Relaxed crystal structures

YSbSe (I4/mmm), relaxed in r2SCAN+rVV10:
{"group": "I4/mmm", "cell": {"a": 4.117, "c": 17.832}, "sites": [["Se", "4e", 0, 0, 0.1876], ["Sb", "4c", 0, 0.5, 0], ["Y", "4e", 0, 0, 0.3508]]}

YSbSe (Imm2), no spin, relaxed in r2SCAN+rVV10:
{"group": "Imm2", "cell": {"a": 4.118, "b": 17.809, "c": 4.123}, "sites": [["Sb", "2a", 0, 0, 0.525], ["Sb", "2b", 0, 0.5, 0.5064], ["Y", "4d", 0, 0.3507, 0.0043], ["Se", "4d", 0, 0.1875, 0.0052]]}

LaSbS (I4/mmm), relaxed in r2SCAN+rVV10:
{"group": "I4/mmm", "cell": {"a": 4.173, "c": 18.13}, "sites": [["S", "4e", 0, 0, 0.1862], ["Sb", "4c", 0, 0.5, 0], ["La", "4e", 0, 0, 0.3464]]}

YSbS (I4/mmm), relaxed in r2SCAN+rVV10:
{"group": "I4/mmm", "cell": {"a": 4.046, "c": 17.33}, "sites": [["S", "4e", 0, 0, 0.1874], ["Sb", "4c", 0, 0.5, 0], ["Y", "4e", 0, 0, 0.3454]]}
